Relaxed structures from a DFT study of O3 adsorbed on Ru(0001) precovered with 1.9 (EtCp) per nm²

They can include metastable forms and reference structures, such as a clean host or a free molecule. Learned potentials proposed many of the starting structures, and made any amorphous part.

A slab (C21H27O3Ru100), relaxed in rev-vdW-DF2 with the first 50 atoms held:
151
Lattice="13.5531 0 0 -6.7765 11.7373 0 0 0 25" pbc="T T F"
Ru 0 1.565 6
Ru 2.711 1.565 6
Ru 5.421 1.565 6
Ru 8.132 1.565 6
Ru 10.842 1.565 6
Ru -1.355 3.912 6
Ru 1.355 3.912 6
Ru 4.066 3.912 6
Ru 6.777 3.912 6
Ru 9.487 3.912 6
Ru -2.711 6.26 6
Ru 0 6.26 6
Ru 2.711 6.26 6
Ru 5.421 6.26 6
Ru 8.132 6.26 6
Ru -4.066 8.607 6
Ru -1.355 8.607 6
Ru 1.355 8.607 6
Ru 4.066 8.607 6
Ru 6.776 8.607 6
Ru -5.421 10.955 6
Ru -2.711 10.955 6
Ru 0 10.955 6
Ru 2.711 10.955 6
Ru 5.421 10.955 6
Ru 1.355 0.782 8.138
Ru 4.066 0.782 8.138
Ru 6.777 0.782 8.138
Ru 9.487 0.782 8.138
Ru 12.198 0.782 8.138
Ru 0 3.13 8.138
Ru 2.711 3.13 8.138
Ru 5.421 3.13 8.138
Ru 8.132 3.13 8.138
Ru 10.843 3.13 8.138
Ru -1.355 5.477 8.138
Ru 1.355 5.477 8.138
Ru 4.066 5.477 8.138
Ru 6.777 5.477 8.138
Ru 9.487 5.477 8.138
Ru -2.711 7.825 8.138
Ru 0 7.825 8.138
Ru 2.711 7.825 8.138
Ru 5.421 7.825 8.138
Ru 8.132 7.825 8.138
Ru -4.066 10.172 8.138
Ru -1.355 10.172 8.138
Ru 1.355 10.172 8.138
Ru 4.066 10.172 8.138
Ru 6.777 10.172 8.138
Ru 2.712 1.563 10.246
Ru 9.484 3.911 10.236
Ru 5.419 1.545 10.29
Ru 0.005 1.582 10.295
Ru 8.134 1.557 10.263
Ru 10.842 1.562 10.275
Ru -1.347 3.901 10.284
Ru 1.352 3.915 10.285
Ru 4.053 3.906 10.273
Ru 6.782 3.91 10.26
Ru 0.017 6.231 10.279
Ru 2.703 6.25 10.26
Ru -2.705 6.261 10.275
Ru 5.419 6.263 10.255
Ru 8.126 6.264 10.265
Ru -4.067 8.605 10.28
Ru -1.359 8.615 10.253
Ru 1.354 8.601 10.281
Ru 4.072 8.609 10.281
Ru 6.775 8.608 10.261
Ru 5.417 10.943 10.267
Ru -5.422 10.961 10.295
Ru -2.704 10.965 10.283
Ru -0.003 10.954 10.273
Ru 2.715 10.959 10.289
Ru 12.218 0.729 12.329
Ru 6.747 0.783 12.332
Ru 5.446 3.121 12.31
Ru 8.132 3.111 12.331
Ru -1.381 5.473 12.325
Ru 6.779 5.489 12.339
Ru 9.491 5.483 12.309
Ru -2.728 7.814 12.336
Ru -0.011 7.85 12.345
Ru 8.135 7.829 12.31
Ru 2.716 7.863 12.314
Ru -4.094 10.153 12.333
Ru 1.391 10.163 12.313
Ru 4.064 10.155 12.334
Ru 6.77 10.181 12.32
Ru 1.291 0.715 12.386
Ru 4.16 0.756 12.387
Ru 10.817 3.122 12.38
Ru 2.733 3.164 12.372
Ru 4.063 5.462 12.356
Ru 5.431 7.825 12.446
Ru -1.338 10.169 12.429
Ru 9.495 0.748 12.457
Ru -0.045 3.134 12.509
Ru 1.391 5.467 12.533
O 2.727 1.528 13.524
O 0.092 2.931 14.236
O 1.287 5.574 14.274
C 8.268 2.766 14.439
C 9.526 3.506 14.427
C 5.38 5.016 14.422
C -1.16 7.296 14.402
C 8.637 1.339 14.491
C 10.631 2.583 14.517
C 6.585 5.827 14.467
C 4.22 5.871 14.49
C -2.468 7.94 14.48
C -0.136 8.309 14.488
H -4.086 10.566 14.461
C 10.07 1.212 14.607
C 6.153 7.241 14.566
C 4.717 7.256 14.553
C -2.236 9.381 14.619
C -0.824 9.612 14.589
H 12.73 0.109 14.693
H 5.346 3.954 14.696
H 9.607 4.558 14.727
H -0.972 6.253 14.685
H 8.032 8.25 14.845
H 7.959 0.591 14.913
H 11.598 2.855 14.944
H 3.263 5.564 14.917
H 0.843 8.114 14.927
H 7.388 3.139 14.966
H 7.488 5.484 14.98
H -3.311 7.458 14.982
H 4.125 8.071 14.976
H -0.357 10.488 15.04
H 4.623 0.41 15.14
H 6.618 9.271 15.091
H 3.623 10.879 15.099
C -3.286 10.286 15.208
C 7.009 8.258 15.278
C 10.689 0.137 15.485
C 12.199 0.22 15.661
C -2.759 11.563 15.852
H -3.848 9.693 15.954
H 12.52 1.178 16.093
H 3.188 0.468 16.176
H 5.778 11.147 16.317
H 10.214 0.227 16.483
H -2.133 11.322 16.726
C 7.089 7.988 16.788
H 7.522 6.999 16.998
H 6.086 8.019 17.24
H 7.712 8.745 17.288

A slab (C21H27O3Ru100), relaxed in rev-vdW-DF2 with the first 50 atoms held:
151
Lattice="13.5531 0 0 -6.7765 11.7373 0 0 0 25" pbc="T T F"
Ru 0 1.565 6
Ru 2.711 1.565 6
Ru 5.421 1.565 6
Ru 8.132 1.565 6
Ru 10.842 1.565 6
Ru -1.355 3.912 6
Ru 1.355 3.912 6
Ru 4.066 3.912 6
Ru 6.777 3.912 6
Ru 9.487 3.912 6
Ru -2.711 6.26 6
Ru 0 6.26 6
Ru 2.711 6.26 6
Ru 5.421 6.26 6
Ru 8.132 6.26 6
Ru -4.066 8.607 6
Ru -1.355 8.607 6
Ru 1.355 8.607 6
Ru 4.066 8.607 6
Ru 6.776 8.607 6
Ru -5.421 10.955 6
Ru -2.711 10.955 6
Ru 0 10.955 6
Ru 2.711 10.955 6
Ru 5.421 10.955 6
Ru 1.355 0.782 8.138
Ru 4.066 0.782 8.138
Ru 6.777 0.782 8.138
Ru 9.487 0.782 8.138
Ru 12.198 0.782 8.138
Ru 0 3.13 8.138
Ru 2.711 3.13 8.138
Ru 5.421 3.13 8.138
Ru 8.132 3.13 8.138
Ru 10.843 3.13 8.138
Ru -1.355 5.477 8.138
Ru 1.355 5.477 8.138
Ru 4.066 5.477 8.138
Ru 6.777 5.477 8.138
Ru 9.487 5.477 8.138
Ru -2.711 7.825 8.138
Ru 0 7.825 8.138
Ru 2.711 7.825 8.138
Ru 5.421 7.825 8.138
Ru 8.132 7.825 8.138
Ru -4.066 10.172 8.138
Ru -1.355 10.172 8.138
Ru 1.355 10.172 8.138
Ru 4.066 10.172 8.138
Ru 6.777 10.172 8.138
Ru 0.01 1.567 10.268
Ru 2.721 1.559 10.289
Ru 5.415 1.566 10.257
Ru 8.132 1.57 10.28
Ru 10.848 1.56 10.271
Ru -1.357 3.915 10.262
Ru 1.356 3.913 10.276
Ru 4.075 3.909 10.277
Ru 6.782 3.908 10.254
Ru 9.478 3.915 10.287
Ru 8.14 6.248 10.28
Ru -2.715 6.266 10.253
Ru -0.003 6.255 10.269
Ru 2.717 6.256 10.252
Ru 5.419 6.252 10.271
Ru -4.058 8.608 10.275
Ru -1.359 8.599 10.315
Ru 1.361 8.607 10.276
Ru 4.065 8.616 10.277
Ru 6.769 8.616 10.262
Ru -5.417 10.96 10.268
Ru -2.708 10.951 10.279
Ru -0.003 10.951 10.278
Ru 2.716 10.953 10.275
Ru 5.413 10.959 10.258
Ru 1.368 0.811 12.331
Ru 6.793 0.781 12.343
Ru 9.481 0.814 12.318
Ru 2.691 3.133 12.315
Ru 10.824 3.097 12.316
Ru -0.007 3.159 12.321
Ru 8.167 3.182 12.332
Ru -1.386 5.476 12.341
Ru 4.046 5.461 12.333
Ru 5.48 7.764 12.349
Ru -4.061 10.139 12.329
Ru -1.388 10.148 12.342
Ru 1.367 10.179 12.322
Ru 6.804 10.203 12.347
Ru 4.06 0.79 12.41
Ru 12.208 0.81 12.391
Ru 5.417 3.143 12.392
Ru 9.486 5.444 12.388
Ru 1.356 5.467 12.355
Ru 6.782 5.54 12.385
Ru 2.735 7.834 12.383
Ru 8.066 7.817 12.359
Ru -2.736 7.868 12.403
Ru 0.035 7.854 12.417
Ru 4.073 10.22 12.395
O -2.753 6.261 13.778
O 6.779 7.022 13.775
C 13.256 0.161 14.433
C 2.574 6.622 14.403
C 5.256 0.362 14.47
C 11.844 0.446 14.521
C 6.602 0.954 14.475
C 4.26 1.405 14.534
C 6.387 2.408 14.454
C 4.979 2.699 14.526
H -0.099 3.256 14.516
C 1.335 5.824 14.489
C 0.241 6.818 14.508
C 2.26 8.032 14.494
C 0.788 8.141 14.537
C 5.367 9.85 14.494
C 6.704 10.444 14.484
C 4.363 10.882 14.526
H 3.538 6.216 14.739
H 0.472 0.871 14.762
H 7.16 3.112 14.784
H 5.204 8.822 14.822
H -1.708 11.076 14.813
H -0.756 6.591 14.902
H -4.749 10.289 14.917
H 8.664 0.889 15.026
H 3.294 1.273 15.025
H 11.438 1.341 14.995
H 4.585 3.597 15.002
H 2.917 8.745 14.99
H 0.264 8.979 15
H 3.399 10.76 15.019
H 1.094 11.046 15.018
O -2.763 6.268 15.14
H 7.905 8.782 15.133
H 2.179 3.989 15.214
C 7.726 0.368 15.299
C 7.846 9.87 15.294
C 1.317 4.642 15.445
C 0.039 3.816 15.474
H -0.864 4.429 15.617
H 0.08 3.057 16.271
H 1.494 5.041 16.465
C 7.485 0.483 16.811
C -5.846 10.171 16.793
H -5.865 11.255 16.987
H 7.37 1.536 17.111
H -0.205 11.683 17.108
H 6.775 9.742 17.192
H 8.328 0.059 17.377
H -5.006 9.737 17.354

A slab (C21H27O3Ru100), relaxed in rev-vdW-DF2 with the first 50 atoms held:
151
Lattice="13.5531 0 0 -6.7765 11.7373 0 0 0 25" pbc="T T F"
Ru 0 1.565 6
Ru 2.711 1.565 6
Ru 5.421 1.565 6
Ru 8.132 1.565 6
Ru 10.842 1.565 6
Ru -1.355 3.912 6
Ru 1.355 3.912 6
Ru 4.066 3.912 6
Ru 6.777 3.912 6
Ru 9.487 3.912 6
Ru -2.711 6.26 6
Ru 0 6.26 6
Ru 2.711 6.26 6
Ru 5.421 6.26 6
Ru 8.132 6.26 6
Ru -4.066 8.607 6
Ru -1.355 8.607 6
Ru 1.355 8.607 6
Ru 4.066 8.607 6
Ru 6.776 8.607 6
Ru -5.421 10.955 6
Ru -2.711 10.955 6
Ru 0 10.955 6
Ru 2.711 10.955 6
Ru 5.421 10.955 6
Ru 1.355 0.782 8.138
Ru 4.066 0.782 8.138
Ru 6.777 0.782 8.138
Ru 9.487 0.782 8.138
Ru 12.198 0.782 8.138
Ru 0 3.13 8.138
Ru 2.711 3.13 8.138
Ru 5.421 3.13 8.138
Ru 8.132 3.13 8.138
Ru 10.843 3.13 8.138
Ru -1.355 5.477 8.138
Ru 1.355 5.477 8.138
Ru 4.066 5.477 8.138
Ru 6.777 5.477 8.138
Ru 9.487 5.477 8.138
Ru -2.711 7.825 8.138
Ru 0 7.825 8.138
Ru 2.711 7.825 8.138
Ru 5.421 7.825 8.138
Ru 8.132 7.825 8.138
Ru -4.066 10.172 8.138
Ru -1.355 10.172 8.138
Ru 1.355 10.172 8.138
Ru 4.066 10.172 8.138
Ru 6.777 10.172 8.138
Ru 0.003 1.564 10.268
Ru 2.71 1.583 10.281
Ru 5.419 1.56 10.286
Ru 8.134 1.566 10.272
Ru 10.846 1.559 10.259
Ru -1.357 3.906 10.273
Ru 1.38 3.906 10.282
Ru 4.048 3.903 10.254
Ru 6.777 3.908 10.28
Ru 9.479 3.917 10.256
Ru -2.721 6.264 10.265
Ru -0.006 6.261 10.286
Ru 2.715 6.254 10.261
Ru 5.428 6.27 10.256
Ru 8.122 6.259 10.28
Ru -4.065 8.612 10.279
Ru -1.363 8.611 10.268
Ru 1.351 8.611 10.27
Ru 4.076 8.609 10.263
Ru 6.773 8.605 10.264
Ru -2.708 10.948 10.262
Ru -0.003 10.947 10.255
Ru -5.429 10.96 10.27
Ru 2.719 10.957 10.281
Ru 5.419 10.955 10.261
Ru 1.316 0.762 12.316
Ru 4.093 0.766 12.337
Ru 6.804 0.784 12.318
Ru 5.45 3.112 12.327
Ru 8.113 3.126 12.322
Ru 4.064 5.467 12.324
Ru 9.512 5.495 12.318
Ru -2.69 7.771 12.313
Ru 2.644 7.83 12.35
Ru 8.145 7.833 12.314
Ru 4.061 10.147 12.314
Ru 1.36 10.188 12.313
Ru 6.769 10.169 12.312
Ru 9.501 0.754 12.38
Ru 12.202 0.767 12.428
Ru 10.829 3.122 12.353
Ru 0.013 3.199 12.35
Ru -1.387 5.459 12.404
Ru 6.788 5.47 12.387
Ru 5.422 7.814 12.429
Ru 0.053 7.851 12.381
Ru -4.077 10.159 12.383
Ru -1.353 10.159 12.43
Ru 1.28 5.537 12.498
Ru 2.752 3.099 12.574
O -0.086 4.659 13.748
O 1.38 7.16 13.778
O 2.486 2.995 14.292
C 5.532 4.977 14.424
C 4.28 5.719 14.45
C -3.861 11.39 14.44
C 4.174 0.389 14.468
C 10.028 0.662 14.505
C 12.114 1.745 14.539
C 9.799 2.092 14.458
C 11.073 2.786 14.475
C 6.664 5.883 14.536
C 4.649 7.14 14.523
C -3.589 9.974 14.514
C 11.495 0.453 14.579
C 6.078 7.246 14.551
C -2.12 9.823 14.568
C -1.526 11.125 14.571
H 1.969 0.113 14.743
H 7.043 0.59 14.651
H 5.594 3.92 14.72
H 8.854 2.552 14.761
H -0.435 1.953 14.913
H 11.214 3.768 14.932
H 3.374 5.32 14.912
H 3.965 7.897 14.904
H 4.796 10.073 14.929
H 4.231 1.363 14.96
H 6.61 8.094 14.986
H -1.629 8.937 14.976
H -4.264 9.254 14.979
H 2.563 11.715 15.003
H 8.223 4.538 15.13
H 8.715 6.229 15.081
H 0.495 10.614 15.066
H 6.359 10.885 15.064
C -0.197 11.465 15.192
C 5.285 10.993 15.304
C 7.883 5.559 15.369
C 6.453 0.102 16.676
H 5.81 0.984 16.812
C 5.091 11.097 16.824
C 7.606 5.677 16.875
H 7.44 0.331 17.104
H 7.286 6.696 17.142
H 4.025 11.183 17.081
H 12.385 0.245 17.225
H 6.808 4.984 17.184
H -0.762 11.008 17.247
H 5.49 10.206 17.331
H 8.509 5.441 17.457

A slab (C21H27O3Ru100), relaxed in rev-vdW-DF2 with the first 50 atoms held:
151
Lattice="13.5531 0 0 -6.7765 11.7373 0 0 0 25" pbc="T T F"
Ru 0 1.565 6
Ru 2.711 1.565 6
Ru 5.421 1.565 6
Ru 8.132 1.565 6
Ru 10.842 1.565 6
Ru -1.355 3.912 6
Ru 1.355 3.912 6
Ru 4.066 3.912 6
Ru 6.777 3.912 6
Ru 9.487 3.912 6
Ru -2.711 6.26 6
Ru 0 6.26 6
Ru 2.711 6.26 6
Ru 5.421 6.26 6
Ru 8.132 6.26 6
Ru -4.066 8.607 6
Ru -1.355 8.607 6
Ru 1.355 8.607 6
Ru 4.066 8.607 6
Ru 6.776 8.607 6
Ru -5.421 10.955 6
Ru -2.711 10.955 6
Ru 0 10.955 6
Ru 2.711 10.955 6
Ru 5.421 10.955 6
Ru 1.355 0.782 8.138
Ru 4.066 0.782 8.138
Ru 6.777 0.782 8.138
Ru 9.487 0.782 8.138
Ru 12.198 0.782 8.138
Ru 0 3.13 8.138
Ru 2.711 3.13 8.138
Ru 5.421 3.13 8.138
Ru 8.132 3.13 8.138
Ru 10.843 3.13 8.138
Ru -1.355 5.477 8.138
Ru 1.355 5.477 8.138
Ru 4.066 5.477 8.138
Ru 6.777 5.477 8.138
Ru 9.487 5.477 8.138
Ru -2.711 7.825 8.138
Ru 0 7.825 8.138
Ru 2.711 7.825 8.138
Ru 5.421 7.825 8.138
Ru 8.132 7.825 8.138
Ru -4.066 10.172 8.138
Ru -1.355 10.172 8.138
Ru 1.355 10.172 8.138
Ru 4.066 10.172 8.138
Ru 6.777 10.172 8.138
Ru 2.711 1.562 10.247
Ru 9.483 3.91 10.237
Ru 5.419 1.543 10.29
Ru 0.006 1.581 10.296
Ru 8.134 1.557 10.263
Ru 10.843 1.562 10.275
Ru -1.347 3.902 10.283
Ru 1.352 3.915 10.286
Ru 4.053 3.905 10.273
Ru 6.782 3.909 10.259
Ru 0.017 6.233 10.28
Ru -2.706 6.259 10.273
Ru 2.702 6.25 10.258
Ru 5.422 6.264 10.254
Ru 8.126 6.261 10.265
Ru -4.067 8.603 10.278
Ru -1.359 8.614 10.253
Ru 1.352 8.601 10.282
Ru 4.071 8.61 10.28
Ru 6.774 8.607 10.262
Ru 5.416 10.943 10.267
Ru -5.423 10.962 10.295
Ru -2.705 10.965 10.281
Ru -0.001 10.956 10.267
Ru 2.714 10.959 10.291
Ru 12.22 0.728 12.33
Ru 6.745 0.782 12.333
Ru 5.45 3.119 12.311
Ru 8.134 3.11 12.329
Ru -1.38 5.473 12.324
Ru 4.057 5.462 12.339
Ru 9.489 5.486 12.312
Ru -2.725 7.819 12.338
Ru -0.008 7.846 12.345
Ru 8.138 7.827 12.308
Ru 2.718 7.865 12.316
Ru -4.097 10.143 12.322
Ru 1.387 10.166 12.313
Ru 4.065 10.157 12.335
Ru 6.775 10.177 12.322
Ru 1.294 0.712 12.39
Ru 4.164 0.75 12.39
Ru 10.822 3.122 12.381
Ru 2.737 3.158 12.372
Ru 6.776 5.487 12.351
Ru 5.432 7.823 12.446
Ru -1.346 10.165 12.44
Ru 9.499 0.751 12.457
Ru -0.042 3.135 12.506
Ru 1.391 5.468 12.539
O 2.735 1.519 13.53
O 0.107 2.92 14.231
O 1.288 5.562 14.278
C 8.3 2.789 14.438
C 9.566 3.516 14.43
C 5.451 5.005 14.416
C -1.17 7.326 14.415
C 8.655 1.359 14.492
C 10.66 2.583 14.52
C 4.239 5.794 14.467
C 6.603 5.881 14.483
C 4.657 7.203 14.528
C -2.446 8.03 14.472
C -0.095 8.286 14.492
C 10.087 1.217 14.609
C 6.094 7.273 14.571
C -2.143 9.469 14.581
C -0.718 9.622 14.574
H 12.76 0.15 14.74
H 5.468 3.942 14.687
H 9.657 4.567 14.73
H -1.032 6.274 14.696
H -4.096 10.41 14.669
H 7.968 0.619 14.914
H 11.633 2.844 14.939
H 3.307 5.437 14.912
H 0.873 8.044 14.929
H 4.013 7.983 14.943
H 7.429 3.17 14.974
H 7.528 5.59 14.987
H -3.31 7.595 14.981
H 7.914 8.331 15.016
H -0.215 10.482 15.019
H 6.461 9.322 15.102
H 3.659 10.878 15.076
H -2.744 11.463 15.107
C -3.115 10.431 15.208
C 6.856 8.322 15.344
C 10.699 0.135 15.484
C 12.204 0.239 15.696
H 12.497 1.196 16.148
H 5.78 11.166 16.352
H 10.2 0.2 16.471
C -3.374 10.105 16.687
H -3.781 9.092 16.814
C 6.778 8.076 16.858
H 7.207 7.099 17.128
H -4.092 10.821 17.115
H 5.731 8.087 17.199
H -2.439 10.168 17.264
H 7.326 8.853 17.41

A slab (C21H27O3Ru100), relaxed in rev-vdW-DF2 with the first 50 atoms held:
151
Lattice="13.5531 0 0 -6.7765 11.7373 0 0 0 27.5" pbc="T T F"
Ru 0 1.565 6
Ru 2.711 1.565 6
Ru 5.421 1.565 6
Ru 8.132 1.565 6
Ru 10.842 1.565 6
Ru -1.355 3.912 6
Ru 1.355 3.912 6
Ru 4.066 3.912 6
Ru 6.777 3.912 6
Ru 9.487 3.912 6
Ru -2.711 6.26 6
Ru 0 6.26 6
Ru 2.711 6.26 6
Ru 5.421 6.26 6
Ru 8.132 6.26 6
Ru -4.066 8.607 6
Ru -1.355 8.607 6
Ru 1.355 8.607 6
Ru 4.066 8.607 6
Ru 6.776 8.607 6
Ru -5.421 10.955 6
Ru -2.711 10.955 6
Ru 0 10.955 6
Ru 2.711 10.955 6
Ru 5.421 10.955 6
Ru 1.355 0.782 8.138
Ru 4.066 0.782 8.138
Ru 6.777 0.782 8.138
Ru 9.487 0.782 8.138
Ru 12.198 0.782 8.138
Ru 0 3.13 8.138
Ru 2.711 3.13 8.138
Ru 5.421 3.13 8.138
Ru 8.132 3.13 8.138
Ru 10.843 3.13 8.138
Ru -1.355 5.477 8.138
Ru 1.355 5.477 8.138
Ru 4.066 5.477 8.138
Ru 6.777 5.477 8.138
Ru 9.487 5.477 8.138
Ru -2.711 7.825 8.138
Ru 0 7.825 8.138
Ru 2.711 7.825 8.138
Ru 5.421 7.825 8.138
Ru 8.132 7.825 8.138
Ru -4.066 10.172 8.138
Ru -1.355 10.172 8.138
Ru 1.355 10.172 8.138
Ru 4.066 10.172 8.138
Ru 6.777 10.172 8.138
Ru -0.007 1.561 10.236
Ru 2.711 1.56 10.258
Ru 5.425 1.57 10.28
Ru 8.129 1.576 10.269
Ru 10.837 1.57 10.283
Ru -1.348 3.917 10.278
Ru 1.359 3.907 10.285
Ru 4.067 3.913 10.288
Ru 6.781 3.908 10.274
Ru 9.478 3.911 10.261
Ru -2.705 6.267 10.266
Ru 0.005 6.268 10.29
Ru 2.716 6.261 10.273
Ru 5.416 6.265 10.282
Ru 8.13 6.26 10.274
Ru -4.064 8.605 10.275
Ru -1.362 8.615 10.267
Ru 1.356 8.609 10.258
Ru 4.072 8.608 10.262
Ru 6.777 8.607 10.284
Ru 2.707 10.947 10.282
Ru -5.42 10.955 10.27
Ru -2.713 10.96 10.285
Ru 0 10.956 10.273
Ru 5.422 10.954 10.282
Ru 4.103 0.772 12.329
Ru 6.758 0.798 12.332
Ru 9.501 0.762 12.319
Ru 12.173 0.752 12.329
Ru 5.434 3.123 12.335
Ru -1.344 5.503 12.327
Ru 1.359 5.468 12.317
Ru 4.093 5.49 12.326
Ru 6.732 5.502 12.337
Ru 9.477 5.509 12.346
Ru 5.441 7.824 12.338
Ru -2.727 7.853 12.332
Ru 8.127 7.853 12.329
Ru -4.055 10.142 12.331
Ru 6.771 10.147 12.335
Ru -1.401 10.194 12.341
Ru 4.12 10.182 12.331
Ru 1.361 0.766 12.362
Ru 0.019 3.127 12.374
Ru 2.741 3.135 12.429
Ru 8.137 3.117 12.447
Ru 10.826 3.124 12.358
Ru -0.007 7.813 12.387
Ru 2.724 7.817 12.42
Ru 1.356 10.189 12.354
C 0.325 1.793 14.405
C 10.635 4.556 14.383
C 0.23 9.137 14.434
C 1.598 1.071 14.481
C 2.641 2.121 14.495
C 10.369 3.131 14.482
C 0.553 3.228 14.477
C 2.022 3.418 14.523
C 9.381 5.286 14.482
C 2.01 7.603 14.536
C 0.534 7.723 14.505
C 2.559 8.931 14.494
C 1.465 9.921 14.485
C 8.898 2.991 14.599
C 8.313 4.293 14.637
H 6.478 5.446 14.645
H -0.605 1.32 14.743
H 5.802 2.952 14.692
H -1.958 5.012 14.661
H -0.729 9.556 14.76
H 3.638 1.927 14.899
H 3.556 9.179 14.864
H 7.471 0.102 15.038
H 11.041 2.449 15.006
H -0.124 3.887 15.026
H 2.489 4.29 14.986
H 9.316 6.269 14.955
H 2.524 6.763 15.004
H -0.117 7.016 15.023
H 2.468 11.736 15.019
H 8.431 2.126 15.064
H -5.881 10.887 15.128
H -4.122 11.024 15.051
C 7.005 4.678 15.271
C 1.549 11.187 15.308
C -5.04 11.57 15.343
C 6.053 3.542 15.602
H 5.113 3.933 16.02
H 7.257 5.227 16.2
H 6.491 2.848 16.335
C 1.779 0.167 16.841
C 1.548 10.923 16.82
H 2.634 0.816 17.082
H 2.416 10.312 17.113
H 0.638 10.385 17.123
H 0.862 0.686 17.156
H 8.357 0.128 17.387
H -4.904 10.988 17.44
O 7.909 2.533 18.677
O 7.88 2.304 19.969
O 7.31 1.208 20.356

A slab (C21H27O3Ru100), relaxed in rev-vdW-DF2 with the first 50 atoms held:
151
Lattice="13.5531 0 0 -6.7765 11.7373 0 0 0 27.5" pbc="T T F"
Ru 0 1.565 6
Ru 2.711 1.565 6
Ru 5.421 1.565 6
Ru 8.132 1.565 6
Ru 10.842 1.565 6
Ru -1.355 3.912 6
Ru 1.355 3.912 6
Ru 4.066 3.912 6
Ru 6.777 3.912 6
Ru 9.487 3.912 6
Ru -2.711 6.26 6
Ru 0 6.26 6
Ru 2.711 6.26 6
Ru 5.421 6.26 6
Ru 8.132 6.26 6
Ru -4.066 8.607 6
Ru -1.355 8.607 6
Ru 1.355 8.607 6
Ru 4.066 8.607 6
Ru 6.776 8.607 6
Ru -5.421 10.955 6
Ru -2.711 10.955 6
Ru 0 10.955 6
Ru 2.711 10.955 6
Ru 5.421 10.955 6
Ru 1.355 0.782 8.138
Ru 4.066 0.782 8.138
Ru 6.777 0.782 8.138
Ru 9.487 0.782 8.138
Ru 12.198 0.782 8.138
Ru 0 3.13 8.138
Ru 2.711 3.13 8.138
Ru 5.421 3.13 8.138
Ru 8.132 3.13 8.138
Ru 10.843 3.13 8.138
Ru -1.355 5.477 8.138
Ru 1.355 5.477 8.138
Ru 4.066 5.477 8.138
Ru 6.777 5.477 8.138
Ru 9.487 5.477 8.138
Ru -2.711 7.825 8.138
Ru 0 7.825 8.138
Ru 2.711 7.825 8.138
Ru 5.421 7.825 8.138
Ru 8.132 7.825 8.138
Ru -4.066 10.172 8.138
Ru -1.355 10.172 8.138
Ru 1.355 10.172 8.138
Ru 4.066 10.172 8.138
Ru 6.777 10.172 8.138
Ru -0.007 1.562 10.236
Ru 2.711 1.56 10.258
Ru 5.426 1.57 10.28
Ru 8.129 1.576 10.269
Ru 10.837 1.571 10.283
Ru -1.348 3.918 10.278
Ru 1.359 3.907 10.285
Ru 4.067 3.913 10.288
Ru 6.781 3.909 10.275
Ru 9.479 3.911 10.26
Ru -2.704 6.267 10.266
Ru 0.004 6.269 10.291
Ru 2.715 6.261 10.275
Ru 5.416 6.265 10.281
Ru 8.13 6.261 10.274
Ru -4.063 8.606 10.275
Ru -1.362 8.615 10.267
Ru 1.355 8.608 10.257
Ru 4.072 8.609 10.261
Ru 6.777 8.607 10.284
Ru 2.708 10.947 10.282
Ru -5.42 10.955 10.27
Ru -2.713 10.96 10.285
Ru 0 10.956 10.273
Ru 5.422 10.954 10.283
Ru 4.103 0.772 12.33
Ru 6.757 0.797 12.331
Ru 9.502 0.764 12.319
Ru 12.173 0.753 12.329
Ru 5.434 3.124 12.336
Ru -1.344 5.503 12.327
Ru 1.358 5.468 12.317
Ru 4.091 5.491 12.326
Ru 6.732 5.504 12.337
Ru 9.477 5.51 12.344
Ru 5.441 7.824 12.338
Ru -2.726 7.853 12.332
Ru 8.127 7.855 12.328
Ru -4.054 10.142 12.332
Ru 6.77 10.147 12.335
Ru -1.401 10.193 12.34
Ru 4.121 10.183 12.333
Ru 1.361 0.767 12.361
Ru 0.019 3.127 12.374
Ru 2.741 3.135 12.428
Ru 8.137 3.117 12.444
Ru 10.825 3.125 12.361
Ru -0.006 7.813 12.392
Ru 2.724 7.814 12.414
Ru 1.356 10.189 12.35
C 0.324 1.796 14.41
C 10.632 4.545 14.389
C 0.226 9.124 14.444
C 1.594 1.069 14.482
C 2.641 2.115 14.493
C 10.354 3.124 14.486
C 0.557 3.229 14.48
C 2.027 3.415 14.524
C 9.383 5.286 14.48
C 2.035 7.623 14.533
C 0.556 7.718 14.511
C 2.557 8.962 14.483
C 1.447 9.931 14.481
H 5.737 3.022 14.649
C 8.881 2.996 14.597
C 8.305 4.302 14.63
H 6.487 5.483 14.641
H -0.608 1.327 14.745
H -1.96 4.994 14.67
H 3.554 9.23 14.845
H -0.74 9.527 14.771
H 3.637 1.917 14.896
H 9.213 0.018 14.989
H 7.439 0.112 15.012
H 11.022 2.433 15.004
H -0.118 3.894 15.024
H 2.497 4.283 14.99
H 9.323 6.269 14.953
H 2.565 6.798 15.01
H -0.081 6.995 15.024
H -4.138 11.011 15.036
H 8.405 2.133 15.059
H -5.897 10.89 15.13
C 6.998 4.699 15.26
C 1.521 11.206 15.288
C -5.048 11.565 15.339
C 6.024 3.576 15.573
H 5.108 3.975 16.031
H 7.248 5.232 16.199
H 6.458 2.846 16.273
C 1.788 0.156 16.837
C 1.53 10.963 16.804
H 2.657 0.789 17.075
H 2.382 10.334 17.099
H 0.608 10.456 17.127
H 0.883 0.692 17.162
H 8.377 0.175 17.354
H -4.908 10.973 17.433
O 6.439 3.918 19.008
O 6.636 3.569 20.251
O 7.306 2.48 20.457
